Relaxed structures: P4mm PbTiO3(100) on P-3m1 La2O3(0001)

5 cells of PbTiO3(100) on 6 of La2O3(0001), with [010] along [11-20]; the film is strained by +0.7% and −1.3% in the plane and +0.5% along its normal. The learned potential PET-MAD placed the film on the substrate, for up to three pairs of terminations. DFT then relaxed up to 6 Å on each side of the interface, with the rest of the substrate held and the rest of the film rigid, and the same atoms of each slab alone.

The interface (36 La, 129 O, 25 Pb and 25 Ti atoms), relaxed in r2SCAN+rVV10:
215
Lattice="3.9241 0 0 0 20.3902 0 0 0 50.4" pbc="T T F"
O 3.923 2.262 7.076
O 1.961 5.66 7.076
O 3.923 9.059 7.076
O 1.961 12.457 7.076
O 3.923 15.856 7.076
O 1.961 19.254 7.076
La 1.959 1.127 7.704
La 3.921 4.525 7.704
La 1.959 7.924 7.704
La 3.921 11.322 7.704
La 1.959 14.72 7.704
La 3.921 18.119 7.704
O 0.003 0.007 9.239
O 1.965 3.405 9.239
O 0.003 6.803 9.239
O 1.965 10.202 9.239
O 0.003 13.6 9.239
O 1.965 16.998 9.239
La 3.921 2.263 10.733
La 1.959 5.662 10.733
La 3.921 9.06 10.733
La 1.959 12.459 10.733
La 3.921 15.857 10.733
La 1.959 19.255 10.733
O 1.964 1.134 11.406
O 0.002 4.532 11.406
O 1.964 7.93 11.406
O 0.002 11.329 11.406
O 1.964 14.727 11.406
O 0.002 18.126 11.406
O 0 2.266 13.172
O 1.962 5.664 13.172
O 0 9.062 13.172
O 1.962 12.461 13.172
O 0 15.859 13.172
O 1.962 19.257 13.172
La 1.962 1.133 13.831
La 0 4.531 13.831
La 1.962 7.929 13.831
La 0 11.328 13.831
La 1.962 14.726 13.831
La 0 18.125 13.831
O 0 0 15.321
O 1.962 3.398 15.321
O 0 6.797 15.321
O 1.962 10.195 15.321
O 0 13.593 15.321
O 1.962 16.992 15.321
La 0 2.266 16.812
La 1.962 5.664 16.812
La 0 9.062 16.812
La 1.962 12.461 16.812
La 0 15.859 16.812
La 1.962 19.257 16.812
O 1.962 1.133 17.47
O 0 4.531 17.47
O 1.962 7.929 17.47
O 0 11.328 17.47
O 1.962 14.726 17.47
O 0 18.125 17.47
O 1.979 12.461 19.135
O 1.975 5.625 19.199
O 3.905 2.222 19.297
O 1.928 19.327 19.276
O 0.016 9.024 19.531
O 0 15.957 19.518
La 1.949 1.218 19.918
La 1.977 7.774 19.914
La 0.018 11.433 19.917
La 0.014 4.526 20.018
La 1.972 14.569 20.025
La 3.895 18.16 19.976
O 0.04 13.39 21.181
O 0.029 6.453 21.441
O 1.985 3.697 21.522
O 2.009 10.8 21.67
O 1.808 17.706 21.763
O 2.33 0.6 22.122
O 1.999 8.133 22.38
O 2.05 14.867 22.513
La 0.038 9.244 22.568
La 0.096 15.845 22.919
La 1.989 6.001 23.025
La 2.059 12.558 23.204
La 2.229 2.521 23.471
La 1.915 19.244 23.518
O 0.032 4.704 23.859
O 3.885 17.995 23.991
O 0.264 1.299 24.062
O 0.105 13.568 24.061
O 0.065 10.734 24.396
O 0.069 7.936 24.761
O 2.02 5.44 25.639
O 0.039 15.762 25.631
Ti 0.104 4.95 25.704
Ti 0.077 9.441 25.701
Ti 3.881 13.949 25.828
Ti 0.123 1.107 25.901
O 2.141 1.328 25.932
O 2.07 13.537 25.873
Ti 3.842 17.672 25.88
O 2.017 17.805 25.885
O 2.035 9.571 26.032
O 0.135 19.683 25.988
O 0.124 3.246 26.055
Pb 2.041 7.065 27.616
O 0.07 5.628 27.667
O 0.076 9.7 27.786
Pb 2.036 11.151 27.778
O 0.108 13.766 27.803
O 0.086 17.723 27.833
Pb 1.956 19.425 27.825
O 0.163 1.383 27.904
Pb 2.069 3.004 27.857
Pb 1.97 15.374 27.979
O 0.099 3.536 29.702
Ti 0.089 5.313 29.695
O 2.047 5.59 29.664
O 0.084 7.559 29.692
Ti 0.082 9.332 29.707
O 2.044 9.642 29.736
Ti 0.072 13.404 29.743
O 0.091 15.708 29.746
Ti 0.084 1.131 29.777
O 2.073 1.446 29.806
O 0.082 11.644 29.751
O 2.049 13.741 29.754
Ti 0.05 17.506 29.769
O 2.046 17.743 29.776
O 0.102 19.737 29.785
O 0.089 1.498 31.698
Pb 2.049 3.049 31.699
O 0.089 5.576 31.698
Pb 2.049 7.127 31.699
O 0.089 9.654 31.698
Pb 2.049 11.205 31.699
O 0.089 13.732 31.698
Pb 2.049 15.283 31.699
O 0.089 17.81 31.698
Pb 2.049 19.361 31.699
Ti 0.088 1.18 33.655
O 2.05 1.495 33.655
O 0.089 3.502 33.656
Ti 0.088 5.258 33.655
O 2.05 5.573 33.655
O 0.089 7.58 33.656
Ti 0.088 9.336 33.655
O 2.05 9.651 33.655
O 0.089 11.658 33.656
Ti 0.088 13.414 33.655
O 2.05 13.729 33.655
O 0.089 15.736 33.656
Ti 0.088 17.492 33.655
O 2.05 17.807 33.655
O 0.089 19.814 33.656
O 0.089 1.498 35.613
Pb 2.049 3.049 35.614
O 0.089 5.576 35.613
Pb 2.049 7.127 35.614
O 0.089 9.654 35.613
Pb 2.049 11.205 35.614
O 0.089 13.732 35.613
Pb 2.049 15.283 35.614
O 0.089 17.81 35.613
Pb 2.049 19.361 35.614
Ti 0.088 1.18 37.571
O 2.05 1.495 37.57
O 0.089 3.502 37.571
Ti 0.088 5.258 37.571
O 2.05 5.573 37.57
O 0.089 7.58 37.571
Ti 0.088 9.336 37.571
O 2.05 9.651 37.57
O 0.089 11.658 37.571
Ti 0.088 13.414 37.571
O 2.05 13.729 37.57
O 0.089 15.736 37.571
Ti 0.088 17.492 37.571
O 2.05 17.807 37.57
O 0.089 19.814 37.571
O 0.085 1.504 39.506
Pb 2.055 3.057 39.484
O 0.085 5.582 39.506
Pb 2.055 7.135 39.484
O 0.085 9.66 39.506
Pb 2.055 11.213 39.484
O 0.085 13.738 39.506
Pb 2.055 15.291 39.484
O 0.085 17.816 39.506
Pb 2.055 19.369 39.484
Ti 0.093 1.177 41.512
O 2.048 1.514 41.487
O 0.081 3.477 41.493
Ti 0.093 5.255 41.512
O 2.048 5.592 41.487
O 0.081 7.555 41.493
Ti 0.093 9.333 41.512
O 2.048 9.67 41.487
O 0.081 11.633 41.493
Ti 0.093 13.411 41.512
O 2.048 13.748 41.487
O 0.081 15.711 41.493
Ti 0.093 17.489 41.512
O 2.048 17.826 41.487
O 0.081 19.789 41.493
Pb 2.063 2.897 43.35
Pb 2.063 6.975 43.35
Pb 2.063 11.053 43.35
Pb 2.063 15.131 43.35
Pb 2.063 19.209 43.35
O 0.086 1.524 43.363
O 0.086 5.602 43.363
O 0.086 9.68 43.363
O 0.086 13.758 43.363
O 0.086 17.836 43.363

The strained slab of P4mm PbTiO3(100) alone (75 O, 25 Pb and 25 Ti atoms), relaxed in r2SCAN+rVV10:
125
Lattice="3.9241 0 0 0 20.3902 0 0 0 30.72" pbc="T T F"
O 2.058 1.467 6.632
O 0.078 7.532 6.639
O 2.047 9.61 6.576
O 2.071 17.77 6.629
O 0.088 3.528 6.734
O 2.035 5.516 6.689
O 0.097 11.735 6.72
O 2.072 13.709 6.694
O 0.108 15.724 6.658
O 0.103 19.827 6.697
Ti 0.112 1.213 6.797
Ti 0.15 5.329 6.821
Ti 0.089 9.285 6.764
Ti 0.052 13.54 6.819
Ti 0.091 17.489 6.785
Pb 2.041 11.349 8.264
Pb 2.085 3.189 8.391
Pb 2.064 19.473 8.409
O 0.096 1.438 8.602
O 0.09 5.565 8.635
Pb 2.078 7.24 8.615
O 0.086 9.547 8.564
O 0.098 13.745 8.635
Pb 2.038 15.413 8.606
O 0.104 17.738 8.593
Ti 0.106 1.178 10.594
O 2.059 1.461 10.593
O 0.097 3.49 10.572
Ti 0.103 5.247 10.611
O 2.058 5.566 10.573
O 0.093 7.586 10.555
Ti 0.107 9.372 10.584
O 2.052 9.611 10.583
O 0.091 11.635 10.566
Ti 0.088 13.393 10.604
O 2.057 13.721 10.578
O 0.098 15.745 10.565
Ti 0.091 17.523 10.601
O 2.062 17.779 10.571
O 0.1 19.795 10.563
O 0.097 1.502 12.517
Pb 2.057 3.053 12.518
O 0.097 5.58 12.517
Pb 2.057 7.131 12.518
O 0.097 9.658 12.517
Pb 2.057 11.209 12.518
O 0.097 13.736 12.517
Pb 2.057 15.287 12.518
O 0.097 17.814 12.517
Pb 2.057 19.365 12.518
Ti 0.096 1.184 14.474
O 2.058 1.499 14.474
O 0.097 3.506 14.475
Ti 0.096 5.262 14.474
O 2.058 5.577 14.474
O 0.097 7.584 14.475
Ti 0.096 9.34 14.474
O 2.058 9.655 14.474
O 0.097 11.662 14.475
Ti 0.096 13.418 14.474
O 2.058 13.733 14.474
O 0.097 15.74 14.475
Ti 0.096 17.496 14.474
O 2.058 17.811 14.474
O 0.097 19.818 14.475
O 0.097 1.502 16.433
Pb 2.057 3.053 16.433
O 0.097 5.58 16.433
Pb 2.057 7.131 16.433
O 0.097 9.658 16.433
Pb 2.057 11.209 16.433
O 0.097 13.736 16.433
Pb 2.057 15.287 16.433
O 0.097 17.814 16.433
Pb 2.057 19.365 16.433
Ti 0.096 1.184 18.39
O 2.058 1.499 18.389
O 0.097 3.506 18.39
Ti 0.096 5.262 18.39
O 2.058 5.577 18.389
O 0.097 7.584 18.39
Ti 0.096 9.34 18.39
O 2.058 9.655 18.389
O 0.097 11.662 18.39
Ti 0.096 13.418 18.39
O 2.058 13.733 18.389
O 0.097 15.74 18.39
Ti 0.096 17.496 18.39
O 2.058 17.811 18.389
O 0.097 19.818 18.39
O 0.093 1.508 20.326
Pb 2.063 3.061 20.304
O 0.093 5.586 20.326
Pb 2.063 7.139 20.304
O 0.093 9.664 20.326
Pb 2.063 11.217 20.304
O 0.093 13.742 20.326
Pb 2.063 15.295 20.304
O 0.093 17.82 20.326
Pb 2.063 19.373 20.304
Ti 0.101 1.181 22.331
O 2.056 1.518 22.306
O 0.089 3.481 22.312
Ti 0.101 5.259 22.331
O 2.056 5.596 22.306
O 0.089 7.559 22.312
Ti 0.101 9.337 22.331
O 2.056 9.674 22.306
O 0.089 11.637 22.312
Ti 0.101 13.415 22.331
O 2.056 13.752 22.306
O 0.089 15.715 22.312
Ti 0.101 17.493 22.331
O 2.056 17.83 22.306
O 0.089 19.793 22.312
O 0.093 1.528 24.182
Pb 2.071 2.901 24.169
O 0.093 5.606 24.182
Pb 2.071 6.979 24.169
O 0.093 9.684 24.182
Pb 2.071 11.057 24.169
O 0.093 13.762 24.182
Pb 2.071 15.135 24.169
O 0.093 17.84 24.182
Pb 2.071 19.213 24.169

The interface (36 La, 129 O, 25 Pb and 25 Ti atoms), relaxed in r2SCAN+rVV10:
215
Lattice="3.9241 0 0 0 20.3902 0 0 0 50.4" pbc="T T F"
O 3.923 2.262 6.989
O 1.961 5.66 6.989
O 3.923 9.059 6.989
O 1.961 12.457 6.989
O 3.923 15.856 6.989
O 1.961 19.254 6.989
La 1.959 1.127 7.617
La 3.921 4.525 7.617
La 1.959 7.924 7.617
La 3.921 11.322 7.617
La 1.959 14.72 7.617
La 3.921 18.119 7.617
O 0.003 0.007 9.152
O 1.965 3.405 9.152
O 0.003 6.803 9.152
O 1.965 10.202 9.152
O 0.003 13.6 9.152
O 1.965 16.998 9.152
La 3.921 2.263 10.646
La 1.959 5.662 10.646
La 3.921 9.06 10.646
La 1.959 12.459 10.646
La 3.921 15.857 10.646
La 1.959 19.255 10.646
O 1.964 1.134 11.319
O 0.002 4.532 11.319
O 1.964 7.93 11.319
O 0.002 11.329 11.319
O 1.964 14.727 11.319
O 0.002 18.126 11.319
O 0 2.266 13.085
O 1.962 5.664 13.085
O 0 9.062 13.085
O 1.962 12.461 13.085
O 0 15.859 13.085
O 1.962 19.257 13.085
La 1.962 1.133 13.743
La 0 4.531 13.743
La 1.962 7.929 13.743
La 0 11.328 13.743
La 1.962 14.726 13.743
La 0 18.125 13.743
O 0 0 15.234
O 1.962 3.398 15.234
O 0 6.797 15.234
O 1.962 10.195 15.234
O 0 13.593 15.234
O 1.962 16.992 15.234
La 0 2.266 16.724
La 1.962 5.664 16.724
La 0 9.062 16.724
La 1.962 12.461 16.724
La 0 15.859 16.724
La 1.962 19.257 16.724
O 1.962 1.133 17.383
O 0 4.531 17.383
O 1.962 7.929 17.383
O 0 11.328 17.383
O 1.962 14.726 17.383
O 0 18.125 17.383
O 3.892 9.053 19.137
O 0.017 15.905 19.099
O 0.023 2.264 19.181
O 1.965 5.627 19.23
O 1.937 12.465 19.245
O 1.976 19.252 19.176
La 1.931 7.904 19.843
La 3.899 11.275 19.769
La 1.972 14.827 19.792
La 0.017 18.142 19.841
La 1.986 1.13 19.873
La 3.923 4.486 19.903
O 1.925 10.124 21.216
O 3.831 13.809 21.265
O 2.187 16.943 21.325
O 2.174 3.263 21.366
O 3.788 6.949 21.415
O 3.784 20.337 21.367
La 1.907 12.482 22.445
La 3.841 9.197 22.78
La 3.723 15.685 22.934
La 2.269 19.144 22.913
La 3.739 2.287 22.994
La 2.31 5.883 23.115
O 3.882 11.468 23.052
O 0.29 4.593 23.407
O 0.311 17.971 23.443
O 1.795 1.034 23.497
O 1.902 8.134 23.51
O 1.739 14.561 23.466
O 3.248 2.248 25.798
O 3.04 6.214 25.767
Pb 1.286 13.258 25.798
O 3.308 14.683 25.83
Pb 1.339 0.714 25.92
O 3.098 10.329 25.855
Pb 0.95 17.225 25.9
O 2.958 18.69 25.87
Pb 0.854 4.626 25.98
Pb 1.349 8.801 26.014
Ti 3.179 10.801 27.647
O 3.171 12.599 27.638
O 1.111 6.315 27.74
Ti 3.055 6.582 27.7
O 3.055 8.371 27.733
O 1.244 14.576 27.738
Ti 3.166 14.885 27.728
O 3.095 0.334 27.809
O 1.2 2.297 27.77
Ti 3.131 2.526 27.759
O 3.147 4.326 27.758
O 1.169 10.478 27.792
O 3.156 16.68 27.779
O 1.099 18.649 27.796
Ti 3.072 18.931 27.778
O 3.147 2.279 29.727
O 3.102 6.327 29.71
Pb 1.177 8.921 29.714
O 3.12 10.466 29.714
Pb 1.191 12.934 29.705
O 3.175 14.534 29.708
O 3.088 18.608 29.739
Pb 1.163 0.702 29.775
Pb 1.132 4.8 29.76
Pb 1.137 17.014 29.757
O 3.126 0.279 31.66
O 1.163 2.286 31.659
Ti 3.124 2.602 31.66
O 3.126 4.357 31.66
O 1.163 6.364 31.659
Ti 3.124 6.68 31.66
O 3.126 8.435 31.66
O 1.163 10.443 31.659
Ti 3.124 10.758 31.66
O 3.126 12.514 31.66
O 1.163 14.521 31.659
Ti 3.124 14.836 31.66
O 3.126 16.591 31.66
O 1.163 18.599 31.659
Ti 3.124 18.914 31.66
Pb 1.161 0.733 33.619
O 3.126 2.284 33.618
Pb 1.161 4.811 33.619
O 3.126 6.362 33.618
Pb 1.161 8.889 33.619
O 3.126 10.44 33.618
Pb 1.161 12.967 33.619
O 3.126 14.518 33.618
Pb 1.161 17.045 33.619
O 3.126 18.596 33.618
O 3.126 0.279 35.576
O 1.163 2.286 35.575
Ti 3.124 2.602 35.575
O 3.126 4.357 35.576
O 1.163 6.364 35.575
Ti 3.124 6.68 35.575
O 3.126 8.435 35.576
O 1.163 10.443 35.575
Ti 3.124 10.758 35.575
O 3.126 12.514 35.576
O 1.163 14.521 35.575
Ti 3.124 14.836 35.575
O 3.126 16.591 35.576
O 1.163 18.599 35.575
Ti 3.124 18.914 35.575
Pb 1.161 0.733 37.534
O 3.126 2.284 37.533
Pb 1.161 4.811 37.534
O 3.126 6.362 37.533
Pb 1.161 8.889 37.534
O 3.126 10.44 37.533
Pb 1.161 12.967 37.534
O 3.126 14.518 37.533
Pb 1.161 17.045 37.534
O 3.126 18.596 37.533
Ti 3.115 2.602 39.45
Ti 3.115 6.68 39.45
Ti 3.115 10.758 39.45
Ti 3.115 14.836 39.45
Ti 3.115 18.914 39.45
O 3.126 0.291 39.479
O 1.166 2.307 39.467
O 3.126 4.369 39.479
O 1.166 6.385 39.467
O 3.126 8.447 39.479
O 1.166 10.463 39.467
O 3.126 12.525 39.479
O 1.166 14.541 39.467
O 3.126 16.603 39.479
O 1.166 18.619 39.467
O 3.128 2.334 41.436
O 3.128 6.412 41.436
O 3.128 10.49 41.436
O 3.128 14.568 41.436
O 3.128 18.646 41.436
Pb 1.154 0.636 41.581
Pb 1.154 4.714 41.581
Pb 1.154 8.792 41.581
Pb 1.154 12.87 41.581
Pb 1.154 16.948 41.581
Ti 3.118 2.586 43.247
Ti 3.118 6.664 43.247
Ti 3.118 10.742 43.247
Ti 3.118 14.82 43.247
Ti 3.118 18.898 43.247
O 3.129 0.282 43.352
O 1.168 2.338 43.41
O 3.129 4.36 43.352
O 1.168 6.416 43.41
O 3.129 8.438 43.352
O 1.168 10.494 43.41
O 3.129 12.516 43.352
O 1.168 14.572 43.41
O 3.129 16.594 43.352
O 1.168 18.65 43.41

The strained slab of P4mm PbTiO3(100) alone (75 O, 25 Pb and 25 Ti atoms), relaxed in r2SCAN+rVV10:
125
Lattice="3.9241 0 0 0 20.3902 0 0 0 30.72" pbc="T T F"
Pb 1.165 0.886 6.605
O 3.127 2.272 6.586
Pb 1.165 4.964 6.605
O 3.127 6.349 6.586
Pb 1.165 9.042 6.605
O 3.127 10.428 6.586
Pb 1.165 13.12 6.605
O 3.127 14.506 6.586
Pb 1.165 17.198 6.605
O 3.127 18.584 6.586
Ti 3.127 2.606 8.437
Ti 3.127 6.684 8.437
Ti 3.127 10.762 8.437
Ti 3.127 14.84 8.437
Ti 3.127 18.918 8.437
O 3.127 0.313 8.451
O 1.165 2.277 8.469
O 3.127 4.391 8.451
O 1.165 6.355 8.469
O 3.127 8.469 8.451
O 1.165 10.433 8.469
O 3.127 12.547 8.451
O 1.165 14.511 8.469
O 3.127 16.625 8.451
O 1.165 18.589 8.469
O 3.127 2.286 10.444
O 3.127 6.364 10.444
O 3.127 10.442 10.444
O 3.127 14.52 10.444
O 3.127 18.598 10.444
Pb 1.165 0.726 10.468
Pb 1.165 4.804 10.468
Pb 1.165 8.882 10.468
Pb 1.165 12.96 10.468
Pb 1.165 17.038 10.468
O 3.128 0.282 12.382
O 1.165 2.289 12.381
Ti 3.127 2.604 12.381
O 3.128 4.36 12.382
O 1.165 6.367 12.381
Ti 3.127 6.682 12.381
O 3.128 8.438 12.382
O 1.165 10.445 12.381
Ti 3.127 10.76 12.381
O 3.128 12.516 12.382
O 1.165 14.523 12.381
Ti 3.127 14.838 12.381
O 3.128 16.594 12.382
O 1.165 18.601 12.381
Ti 3.127 18.916 12.381
Pb 1.164 0.735 14.34
O 3.128 2.286 14.339
Pb 1.164 4.813 14.34
O 3.128 6.364 14.339
Pb 1.164 8.891 14.34
O 3.128 10.442 14.339
Pb 1.164 12.969 14.34
O 3.128 14.52 14.339
Pb 1.164 17.047 14.34
O 3.128 18.598 14.339
O 3.128 0.282 16.297
O 1.165 2.289 16.296
Ti 3.127 2.604 16.297
O 3.128 4.36 16.297
O 1.165 6.367 16.296
Ti 3.127 6.682 16.297
O 3.128 8.438 16.297
O 1.165 10.445 16.296
Ti 3.127 10.76 16.297
O 3.128 12.516 16.297
O 1.165 14.523 16.296
Ti 3.127 14.838 16.297
O 3.128 16.594 16.297
O 1.165 18.601 16.296
Ti 3.127 18.916 16.297
Pb 1.164 0.735 18.256
O 3.128 2.286 18.255
Pb 1.164 4.813 18.256
O 3.128 6.364 18.255
Pb 1.164 8.891 18.256
O 3.128 10.442 18.255
Pb 1.164 12.969 18.256
O 3.128 14.52 18.255
Pb 1.164 17.047 18.256
O 3.128 18.598 18.255
O 3.129 0.293 20.2
O 1.168 2.309 20.189
Ti 3.117 2.605 20.171
O 3.129 4.371 20.2
O 1.168 6.387 20.189
Ti 3.117 6.683 20.171
O 3.129 8.449 20.2
O 1.168 10.465 20.189
Ti 3.117 10.761 20.171
O 3.129 12.527 20.2
O 1.168 14.543 20.189
Ti 3.117 14.839 20.171
O 3.129 16.605 20.2
O 1.168 18.621 20.189
Ti 3.117 18.917 20.171
O 3.13 2.337 22.157
O 3.13 6.415 22.157
O 3.13 10.493 22.157
O 3.13 14.571 22.157
O 3.13 18.649 22.157
Pb 1.156 0.639 22.302
Pb 1.156 4.717 22.302
Pb 1.156 8.795 22.302
Pb 1.156 12.873 22.302
Pb 1.156 16.951 22.302
Ti 3.12 2.588 23.968
Ti 3.12 6.666 23.968
Ti 3.12 10.744 23.968
Ti 3.12 14.822 23.968
Ti 3.12 18.901 23.968
O 3.131 0.284 24.073
O 1.171 2.34 24.132
O 3.131 4.362 24.073
O 1.171 6.418 24.132
O 3.131 8.441 24.073
O 1.171 10.496 24.132
O 3.131 12.519 24.073
O 1.171 14.574 24.132
O 3.131 16.597 24.073
O 1.171 18.652 24.132
